Relaxed point defects in Ba3In3TaGe2O14 (P3)

Each is one defect in a periodic cell, named by the atoms that it adds and removes. Nearby atoms may have rearranged, and its site needn't be the most stable one. Unless it was free, the lattice is the bulk crystal's, which may come from another functional.

One interstitial H atom (Ba9Ge6HIn9O42Ta3, charge +1), loosely relaxed in r2SCAN:
70
Lattice="8.7803 0 -5.4384 -4.3901 7.6039 -5.4384 4.3901 7.6039 5.4384" pbc="T T T"
In 2.303 7.562 -8.308
In 5.572 9.384 -8.259
In 5.385 5.836 -8.223
O 0.719 8.596 -7.505
H 3.153 9.963 -7.479
O 5.209 3.97 -7.376
O 7.207 10.243 -7.372
O 3.677 9.165 -7.252
O 5.83 7.543 -7.077
O 3.459 6.434 -7.019
Ta 4.362 7.554 -5.575
Ba 6.902 3.304 -5.466
Ba -0.585 7.561 -5.454
Ba 2.484 4.305 -5.428
Ba 8.184 7.602 -5.413
Ba 6.819 11.906 -5.386
Ba 2.369 11.039 -5.142
O 7.291 0.762 -4.68
O 2.908 8.384 -4.673
O 5.742 8.538 -4.675
O 4.481 6.001 -4.565
O -3.018 8.462 -4.644
O 8.782 13.597 -4.595
O 4.388 2.545 -4.456
O -0.107 10.089 -4.442
O 8.836 10.174 -4.44
O 7.238 5.543 -3.762
O 1.188 6.164 -3.754
O 5.574 13.696 -3.778
O 0.384 3.492 -3.725
O 9.145 3.495 -3.709
O -1.55 5.527 -3.734
O 9.941 6.181 -3.686
O 4.684 11.077 -3.695
O 2.868 13.229 -3.665
Ge 0.007 5.07 -2.972
Ge 8.758 5.071 -2.941
Ge 4.39 12.663 -2.927
In 2.364 7.601 -2.773
In 5.454 9.337 -2.772
Ge 4.431 2.502 -2.713
In 5.435 5.741 -2.706
Ge 0.023 10.106 -2.699
Ge 8.788 10.178 -2.694
O 1.055 11.445 -2.152
O 5.512 3.766 -2.055
O 2.813 2.668 -1.995
O 0.743 8.636 -2.013
O 9.529 8.729 -1.981
O 7.135 10.269 -2.048
O 3.531 6.273 -1.639
O 5.969 7.439 -1.613
O 3.753 8.954 -1.629
O 8.685 5.021 -1.196
O -0.004 5.1 -1.224
O 4.438 12.66 -1.185
Ta 4.42 7.562 -0.202
Ba 2.431 4.354 0.016
Ba 8.196 7.587 0.012
Ba 2.559 10.851 -0.005
O 4.555 5.891 0.753
O 2.937 8.266 0.781
O 5.76 8.473 0.818
In 5.364 5.824 2.682
In 2.335 7.665 2.68
In 5.495 9.367 2.682
O 3.492 6.318 3.813
O 5.934 7.46 3.837
O 3.76 9.02 3.804
Ta 4.377 7.603 5.222

One interstitial H atom (Ba9Ge6HIn9O42Ta3, charge -1), loosely relaxed in r2SCAN:
70
Lattice="8.7803 0 -5.4384 -4.3901 7.6039 -5.4384 4.3901 7.6039 5.4384" pbc="T T T"
In 5.376 5.832 -8.204
In 2.309 7.635 -8.195
In 5.421 9.375 -8.199
O 5.329 3.899 -7.478
O 7.099 10.339 -7.475
O 0.679 8.647 -7.442
O 5.938 7.482 -7.066
O 3.465 6.35 -7.047
O 3.732 9.02 -7.011
Ta 4.401 7.601 -5.616
Ba 8.202 7.581 -5.466
Ba 6.873 3.312 -5.393
Ba 2.497 4.335 -5.417
Ba -0.601 7.615 -5.395
Ba 2.486 10.859 -5.433
Ba 6.87 11.946 -5.403
O 4.611 5.907 -4.753
O 7.36 0.779 -4.559
O -2.98 8.473 -4.594
O 5.791 8.509 -4.644
O 8.838 13.586 -4.612
O 4.375 2.47 -4.501
O 2.996 8.297 -4.524
O 8.829 10.12 -4.476
O -0.06 10.264 -4.519
O 9.151 3.509 -3.759
O 0.4 3.563 -3.779
O -1.55 5.567 -3.754
O 7.303 5.579 -3.751
O 2.799 13.106 -3.755
O 1.196 6.195 -3.722
O 9.997 6.199 -3.707
O 4.729 11.097 -3.74
O 5.529 13.776 -3.745
Ge -0.005 5.1 -2.984
Ge 8.827 5.076 -2.965
Ge 4.351 12.669 -2.977
Ge 4.346 2.496 -2.75
In 5.449 5.785 -2.826
In 5.44 9.354 -2.77
Ge -0.066 10.204 -2.77
Ge 8.791 10.153 -2.728
In 2.313 7.615 -2.62
O 0.553 8.646 -2.214
O 2.694 2.621 -2.115
O 5.379 3.81 -2.136
O 7.144 10.325 -2.086
O 9.486 8.686 -2.007
O 0.888 11.502 -2.018
O 3.668 6.218 -1.794
O 5.9 7.477 -1.632
O 3.731 9.078 -1.586
O 8.775 5.028 -1.219
O -0.05 5.101 -1.237
O 4.373 12.691 -1.229
H 2.324 7.431 -0.439
Ta 4.284 7.59 -0.241
Ba 2.42 4.384 -0.107
Ba 8.157 7.547 -0.021
Ba 2.533 10.939 0.028
O 5.827 8.379 0.726
O 4.334 5.986 0.825
O 3.396 8.686 1.224
In 5.324 9.313 2.521
In 5.331 5.827 2.645
In 2.357 7.694 2.683
O 5.92 7.44 3.829
O 3.459 6.378 3.865
O 3.787 9.094 3.962
Ta 4.407 7.641 5.253

One interstitial H atom (Ba18Ge12HIn18O84Ta6, atomic moments summing to 0.7 μB), relaxed in r2SCAN:
139
Lattice="8.7803 0 -10.8768 -4.3901 7.6039 -10.8768 4.3901 7.6039 10.8768" pbc="T T T"
H 4.392 7.606 -19.772
In 5.37 5.803 -19.102
Ta 4.39 7.606 -16.518
O 4.46 5.972 -15.51
O 2.941 8.361 -15.51
O 5.769 8.483 -15.51
O 7.231 5.528 -14.622
O 1.17 6.183 -14.622
O 4.766 11.104 -14.622
In 5.378 5.805 -13.653
In 2.336 7.649 -13.653
In 5.454 9.361 -13.653
O 5.292 3.896 -12.881
O 0.726 8.679 -12.882
O 7.15 10.241 -12.882
O 3.481 6.342 -12.498
O 5.938 7.45 -12.499
O 3.749 9.023 -12.5
Ta 4.39 7.606 -11.086
Ba 6.905 3.293 -10.887
Ba 2.468 4.338 -10.88
Ba -0.604 7.583 -10.887
Ba 8.18 7.575 -10.881
Ba 2.52 10.903 -10.88
Ba 6.866 11.94 -10.886
O 7.224 0.688 -10.189
O -3.019 8.611 -10.189
O 8.963 13.519 -10.189
O 4.458 5.972 -10.078
O 2.941 8.363 -10.078
O 5.77 8.481 -10.079
O 4.384 2.548 -9.893
O 0.012 10.137 -9.893
O 8.77 10.129 -9.893
O 9.126 3.492 -9.169
O 7.224 5.531 -9.186
O -1.541 5.56 -9.17
O 1.176 6.187 -9.186
O 4.768 11.097 -9.186
O 5.583 13.764 -9.169
Ge 0.003 5.083 -8.408
Ge 8.767 5.068 -8.408
Ge 4.398 12.665 -8.408
In 6.729 0.053 -8.225
In 5.371 5.803 -8.218
In 2.338 7.656 -8.219
In -3.321 9.355 -8.225
In 5.459 9.356 -8.219
Ge 4.384 2.54 -8.148
Ge 0.006 10.143 -8.148
Ge 8.779 10.133 -8.148
O 5.105 1.064 -7.467
O -1.633 10.255 -7.466
O 9.697 11.495 -7.467
O 2.755 2.642 -7.446
O 5.292 3.893 -7.44
O 0.723 8.679 -7.44
O 9.505 8.672 -7.445
O 7.153 10.244 -7.441
O 0.908 11.502 -7.445
O 3.479 6.344 -7.062
O 5.938 7.448 -7.062
O 3.752 9.024 -7.063
O 8.134 1.43 -7.043
O -2.831 7.448 -7.042
O 7.864 13.936 -7.042
O 0.011 5.073 -6.661
O 8.772 5.08 -6.661
O 4.385 12.663 -6.661
Ta 4.39 7.606 -5.65
Ba 6.907 3.307 -5.428
Ba 2.476 4.334 -5.436
Ba -0.592 7.573 -5.429
Ba 8.18 7.583 -5.436
Ba 2.513 10.899 -5.436
Ba 6.852 11.936 -5.427
O 4.465 5.973 -4.642
O 2.938 8.357 -4.641
O 5.767 8.488 -4.642
O 4.394 2.533 -4.453
O -0.006 10.136 -4.453
O 8.779 10.146 -4.453
O 0.374 3.502 -3.752
O 9.951 6.179 -3.752
O 2.843 13.134 -3.753
O 7.232 5.532 -3.743
O 1.173 6.179 -3.742
O 4.762 11.104 -3.742
Ge -0.002 5.069 -2.977
Ge 8.781 5.071 -2.977
Ge 4.388 12.676 -2.977
In 1.072 1.759 -2.794
In 5.376 5.808 -2.778
In 2.339 7.65 -2.779
In 11.11 7.656 -2.794
In 5.453 9.358 -2.779
In 0.985 13.401 -2.794
Ge 4.393 2.539 -2.707
Ge 0 10.136 -2.707
Ge 8.776 10.142 -2.707
O 2.761 2.644 -2.014
O 5.298 3.898 -2.007
O 0.724 8.672 -2.008
O 9.5 8.677 -2.013
O 7.146 10.246 -2.008
O 0.906 11.496 -2.013
O -0.638 1.416 -1.651
O 12.263 6.347 -1.65
O 1.543 15.053 -1.651
O 3.48 6.34 -1.621
O 5.94 7.451 -1.622
O 3.748 9.025 -1.623
O -0.002 5.064 -1.23
O 8.785 5.072 -1.23
O 4.385 12.679 -1.23
Ta 4.39 7.606 -0.213
Ba 2.467 4.314 0.007
Ba 8.202 7.586 0.007
Ba 2.5 10.916 0.007
O 4.463 5.971 0.795
O 2.937 8.36 0.795
O 5.769 8.487 0.794
O 7.244 5.53 1.693
O 1.165 6.17 1.693
O 4.758 11.115 1.693
In 5.383 5.806 2.652
In 2.334 7.644 2.651
In 5.45 9.366 2.652
O 3.484 6.34 3.806
O 5.939 7.453 3.805
O 3.746 9.022 3.804
Ta 4.39 7.606 5.217
Ba 2.471 4.338 5.435
Ba 8.179 7.577 5.434
Ba 2.519 10.901 5.434
O 4.463 5.972 6.224
O 2.938 8.359 6.223
O 5.768 8.486 6.223
Ta 4.389 7.606 10.63
